Relaxed structures from a DFT study of a free-standing (-111) film of 6 cation layers cut from monoclinic (P21/c) ZrO2; with 2 H2O taken up on each face per 44 Å² cell

They can include metastable forms, forms that only their symmetry keeps from distorting, and reference structures, such as a clean host or a free molecule. Many lattices were held, and may come from another functional. Learned potentials proposed many of the starting structures, and made any amorphous part.

A film (8 H, 52 O and 24 Zr atoms), relaxed in r2SCAN+rVV10:
84
Lattice="6.7597 0 0 3.2553 6.5656 0 0 0 35" pbc="T T F"
H 1.558 0.841 7.003
H 5.025 0.221 7.154
H 3.816 1.218 7.204
O 4.824 1.163 7.244
O 2.219 1.275 7.551
H 8.475 3.481 7.79
O 8.525 4.348 8.228
O 5.564 3.635 8.801
O 0.156 0.085 8.949
Zr 3.637 4.529 9.343
Zr 5.405 1.59 9.442
O 3.432 2.485 9.501
Zr 2.065 0.918 9.617
O 7.276 6.535 9.583
Zr 7.067 4.541 9.919
O 7.369 2.342 10.228
O 5.147 5.484 10.502
O 9.064 4.673 10.83
O 5.196 1.85 11.482
O 2.349 1.162 11.879
O 6.885 4.293 12.057
Zr 7.136 2.065 12.384
O 0.176 0.032 12.601
Zr 5.383 5.715 12.682
Zr 8.87 5.033 12.849
O 4.077 4.121 12.908
Zr 3.876 2.092 13.066
O 7.363 6.441 13.426
O 1.881 3.023 13.609
O 5.829 2.235 13.974
O 5.179 6.089 14.691
O 9.125 5.297 15.055
O 3.641 1.868 15.228
Zr 7.135 6.219 15.581
O 6.935 4.18 15.714
Zr 2.136 3.277 15.828
Zr 5.625 2.611 15.983
O 7.582 1.712 16.109
Zr 3.868 6.243 16.269
O 4.121 4.024 16.584
O 5.388 0.601 16.782
O 5.831 6.365 17.169
O 1.928 3.681 17.832
O 5.875 2.88 18.219
O 3.639 6.022 18.417
Zr 3.891 3.804 18.733
O 3.681 1.769 18.892
Zr 5.638 0.869 19.018
Zr 2.368 0.204 19.174
O 7.584 5.866 19.288
Zr 7.384 3.827 19.419
O 0.862 1.613 19.774
O 5.393 4.75 19.946
O 2.58 3.958 20.31
O 5.433 1.247 21.027
O 2.622 0.459 21.392
O 7.155 3.606 21.575
Zr 7.386 1.39 21.935
O 3.682 5.926 22.093
Zr 5.649 5.015 22.152
Zr 2.375 4.333 22.319
O 4.327 3.45 22.402
Zr 4.126 1.418 22.617
O 7.632 5.755 22.944
O 2.153 2.321 23.122
O 6.066 1.632 23.519
O 5.453 5.376 24.171
O 2.61 4.565 24.499
O 3.893 1.141 24.773
Zr 7.448 5.507 25.083
Zr 2.437 2.566 25.384
O 7.241 3.514 25.419
O 1.069 0.999 25.5
Zr 5.856 1.892 25.559
Zr 4.12 5.52 25.658
O 4.346 3.398 26.053
O 8.952 6.413 26.2
O 5.991 5.702 26.773
H 2.785 0.004 27.209
O 2.285 2.204 27.45
O 6.439 2.318 27.758
H 7.446 2.262 27.797
H 6.239 3.261 27.848
H 2.947 2.637 27.997

A film (8 H, 52 O and 24 Zr atoms), relaxed in r2SCAN+rVV10:
84
Lattice="6.7597 0 0 3.2553 6.5656 0 0 0 35" pbc="T T F"
H 1.555 0.844 6.987
H 5.022 0.222 7.134
H 3.815 1.22 7.187
O 4.822 1.164 7.225
O 2.217 1.276 7.535
H 8.476 3.476 7.773
O 8.526 4.343 8.21
O 5.565 3.631 8.783
O 0.156 0.082 8.93
Zr 3.638 4.526 9.324
Zr 5.405 1.587 9.425
O 3.433 2.481 9.485
Zr 2.065 0.915 9.6
O 7.276 6.531 9.563
Zr 7.069 4.537 9.9
O 7.369 2.338 10.211
O 5.148 5.481 10.484
O 9.065 4.67 10.811
O 5.197 1.845 11.465
O 2.351 1.158 11.862
O 6.887 4.29 12.039
Zr 7.137 2.062 12.368
O 0.178 0.029 12.585
Zr 5.384 5.712 12.662
Zr 8.872 5.027 12.83
O 4.078 4.117 12.887
Zr 3.877 2.089 13.05
O 7.367 6.437 13.408
O 1.883 3.019 13.592
O 5.831 2.235 13.957
O 5.183 6.079 14.672
O 9.129 5.29 15.038
O 3.643 1.864 15.211
Zr 7.14 6.215 15.559
O 6.94 4.177 15.703
Zr 2.139 3.272 15.819
Zr 5.628 2.608 15.967
O 7.585 1.706 16.09
Zr 3.872 6.237 16.248
O 4.125 4.018 16.572
O 5.392 0.597 16.761
O 5.835 6.366 17.145
O 1.935 3.668 17.823
O 5.88 2.874 18.204
O 3.645 6.014 18.396
Zr 3.896 3.797 18.724
O 3.688 1.763 18.888
Zr 5.646 0.863 18.99
Zr 2.38 0.185 19.146
O 7.59 5.858 19.249
Zr 7.383 3.827 19.413
O 0.881 1.606 19.744
O 5.399 4.745 19.935
O 2.584 3.964 20.308
O 5.455 1.219 20.998
O 2.631 0.447 21.375
O 7.156 3.594 21.559
Zr 7.421 1.38 21.877
O 3.705 5.917 22.1
Zr 5.651 5.002 22.189
Zr 2.387 4.33 22.318
O 4.337 3.43 22.391
Zr 4.12 1.399 22.573
O 7.651 5.736 22.92
O 2.148 2.325 23.104
O 6.098 1.616 23.459
O 5.479 5.338 24.207
O 2.637 4.583 24.545
O 3.89 1.112 24.68
Zr 7.463 5.504 25.074
Zr 5.902 1.904 25.408
Zr 2.5 2.556 25.377
O 7.293 3.481 25.473
O 1.125 0.995 25.626
Zr 4.136 5.509 25.783
O 4.464 3.319 25.903
O 8.924 6.519 26.18
O 6.105 5.704 26.75
H 6.2 6.501 27.286
O 2.53 2.557 27.477
H 1.705 2.338 27.92
H 3.147 3.937 27.861
O 3.452 4.916 27.875
H 9.41 5.436 28.013

A film (8 H, 52 O and 24 Zr atoms), relaxed in r2SCAN+rVV10:
84
Lattice="6.7597 0 0 3.2553 6.5656 0 0 0 35.3" pbc="T T F"
H 1.541 0.849 7.025
H 5.005 0.216 7.166
H 3.802 1.219 7.223
O 4.81 1.159 7.262
O 2.202 1.281 7.573
H 8.47 3.457 7.815
O 8.518 4.327 8.249
O 5.556 3.619 8.82
O 0.148 0.07 8.966
Zr 3.628 4.514 9.363
Zr 5.396 1.575 9.462
O 3.425 2.47 9.526
Zr 2.057 0.903 9.637
O 7.266 6.519 9.596
Zr 7.06 4.525 9.938
O 7.36 2.326 10.249
O 5.139 5.469 10.522
O 9.056 4.66 10.849
O 5.189 1.832 11.503
O 2.342 1.147 11.9
O 6.878 4.277 12.076
Zr 7.128 2.048 12.405
O 0.169 0.016 12.621
Zr 5.376 5.7 12.7
O 4.07 4.105 12.927
Zr 8.863 5.015 12.869
Zr 3.868 2.077 13.087
O 7.358 6.426 13.444
O 1.875 3.007 13.631
O 5.823 2.218 13.995
O 5.174 6.077 14.709
O 9.121 5.283 15.074
O 3.635 1.854 15.248
Zr 7.133 6.206 15.597
O 6.931 4.166 15.728
Zr 2.131 3.264 15.855
Zr 5.619 2.601 16.004
O 7.58 1.7 16.14
Zr 3.864 6.228 16.285
O 4.116 4.012 16.605
O 5.385 0.59 16.798
O 5.83 6.343 17.185
O 1.925 3.686 17.857
O 5.872 2.878 18.237
O 3.638 6.011 18.435
Zr 3.89 3.797 18.761
O 3.678 1.759 18.895
Zr 5.638 0.864 19.023
Zr 2.371 0.187 19.182
O 7.588 5.861 19.31
Zr 7.375 3.827 19.446
O 0.872 1.61 19.769
O 5.394 4.745 19.972
O 2.582 3.933 20.346
O 5.441 1.266 21.023
O 2.624 0.467 21.404
O 7.149 3.604 21.6
Zr 7.414 1.396 21.904
O 3.692 5.923 22.074
Zr 5.64 5.019 22.223
Zr 2.381 4.345 22.348
O 4.342 3.447 22.465
Zr 4.111 1.412 22.604
O 7.641 5.757 22.938
O 2.145 2.338 23.139
O 6.098 1.562 23.491
O 5.448 5.444 24.233
O 2.656 4.62 24.552
O 3.883 1.149 24.725
Zr 7.47 5.536 25.081
O 7.246 3.509 25.321
Zr 5.893 1.925 25.429
Zr 2.49 2.624 25.396
O 1.147 1.069 25.77
Zr 4.124 5.576 25.822
O 4.461 3.332 25.966
O 8.943 6.523 26.173
O 6.145 5.666 26.787
O 2.288 3.175 27.424
H 6.28 6.426 27.362
H 8.147 3.213 27.759
H 3.129 4.291 27.912
O 3.783 5.096 28.003
H 4.623 4.707 28.275
